Relaxed crystal structures

Hf3Te2 (I4/mmm), relaxed in vdW-DF3-opt2:
{"group": "I4/mmm", "cell": {"a": 3.681, "c": 17.974}, "sites": [["Hf", "2a", 0, 0, 0], ["Hf", "4e", 0, 0, 0.4058], ["Te", "4e", 0, 0, 0.1686]]}

Ti3Te2 (I4/mmm), relaxed in vdW-DF3-opt2:
{"group": "I4/mmm", "cell": {"a": 3.504, "c": 17.491}, "sites": [["Ti", "2a", 0, 0, 0], ["Ti", "4e", 0, 0, 0.4135], ["Te", "4e", 0, 0, 0.1622]]}
